Relaxed crystal structures

Ga3AlO6 (P-1), relaxed in HSE06:
{"group": "P-1", "cell": {"a": 6.005, "b": 6.252, "c": 6.498, "alpha": 71.28, "beta": 62.49, "gamma": 76.07}, "sites": [["Ga", "2i", 0.0766, 0.3187, 0.189], ["Ga", "2i", 0.1055, 0.1777, 0.7052], ["Ga", "2i", 0.4009, 0.8159, 0.2955], ["Al", "2i", 0.4206, 0.6808, 0.8208], ["O", "2i", 0.0614, 0.6545, 0.0623], ["O", "2i", 0.1297, 0.9929, 0.2473], ["O", "2i", 0.2341, 0.3264, 0.3883], ["O", "2i", 0.2845, 0.6729, 0.6146], ["O", "2i", 0.3702, 0.998, 0.7641], ["O", "2i", 0.4501, 0.3527, 0.9355]]}
